Relaxed structures: F-43m ScPdSb(110) on Fm-3m BaF2(110)

1 cell of ScPdSb(110) on 1 of BaF2(110), with [1-10] along [1-10]; the film is strained by −2.7% and −2.7% in the plane and +2.2% along its normal. The learned potential PET-MAD placed the film on the substrate, for up to three pairs of terminations. DFT then relaxed up to 6 Å on each side of the interface, with the rest of the substrate held and the rest of the film rigid, and the same atoms of each slab alone.

The interface (9 Ba, 18 F, 10 Pd, 10 Sb and 10 Sc atoms), relaxed in r2SCAN+rVV10:
57
Lattice="4.3524 0 0 0 6.1552 0 0 0 56" pbc="T T F"
F 2.176 1.424 7.573
F 2.177 4.73 7.562
Ba 4.351 0 7.65
Ba 2.174 3.079 9.628
F 0 1.529 9.707
F 4.351 4.629 9.706
Ba 4.351 0.001 11.902
F 2.175 1.545 11.869
F 2.177 4.61 11.869
F 0 1.539 14.068
Ba 2.176 3.078 14.068
F 0 4.616 14.068
Ba 0 0 16.244
F 2.176 1.539 16.244
F 2.176 4.616 16.244
F 0 1.539 18.42
Ba 2.176 3.078 18.42
F 0 4.616 18.42
F 2.178 1.544 20.628
F 2.179 4.611 20.592
Ba 0.002 6.151 20.619
F 0.005 4.546 22.702
Ba 2.181 3.113 22.785
F 0.005 1.556 22.873
F 2.182 5.238 24.204
Ba 0.006 0.013 24.927
F 2.186 1.912 25.528
Sc 2.186 2.073 27.546
Sb 2.186 5.205 27.668
Pd 0.01 3.601 27.78
Sb 0.012 2.029 29.919
Sc 0.012 5.091 29.942
Pd 2.188 0.514 29.994
Sc 2.189 2.023 32.221
Pd 0.013 3.558 32.221
Sb 2.189 5.138 32.233
Pd 2.191 0.485 34.507
Sb 0.014 2.058 34.507
Sc 0.013 5.088 34.507
Sc 2.189 2.01 36.794
Pd 0.015 3.562 36.794
Sb 2.19 5.136 36.794
Pd 2.191 0.485 39.08
Sb 0.014 2.058 39.081
Sc 0.013 5.088 39.081
Sc 2.189 2.01 41.368
Pd 0.015 3.562 41.367
Sb 2.19 5.136 41.368
Pd 2.191 0.485 43.654
Sb 0.014 2.058 43.655
Sc 0.013 5.088 43.654
Pd 0.016 3.564 45.907
Sb 2.191 5.132 45.938
Sc 2.193 2.026 45.961
Pd 2.195 0.583 48.113
Sc 0.017 5.155 48.112
Sb 0.015 2.188 48.398

The strained slab of F-43m ScPdSb(110) alone (10 Pd, 10 Sb and 10 Sc atoms), relaxed in r2SCAN+rVV10:
30
Lattice="4.3524 0 0 0 6.1552 0 0 0 34.56" pbc="T T F"
Sb 2.199 5.295 6.824
Sc 2.199 2.11 7.103
Pd 0.022 3.661 7.135
Sc 0.022 5.117 9.247
Pd 2.198 0.529 9.306
Sb 0.022 2.068 9.28
Sc 2.197 2.036 11.565
Pd 0.021 3.578 11.559
Sb 2.197 5.155 11.558
Pd 2.198 0.501 13.84
Sb 0.021 2.074 13.84
Sc 0.02 5.104 13.84
Sc 2.196 2.026 16.127
Pd 0.022 3.578 16.127
Sb 2.197 5.152 16.127
Pd 2.198 0.501 18.414
Sb 0.021 2.074 18.414
Sc 0.02 5.104 18.414
Sc 2.196 2.026 20.701
Pd 0.022 3.578 20.701
Sb 2.197 5.152 20.701
Pd 2.198 0.501 22.987
Sb 0.021 2.074 22.988
Sc 0.02 5.104 22.988
Pd 0.023 3.579 25.24
Sc 2.2 2.043 25.294
Sb 2.199 5.148 25.271
Pd 2.202 0.599 27.447
Sc 0.024 5.171 27.446
Sb 0.023 2.204 27.732
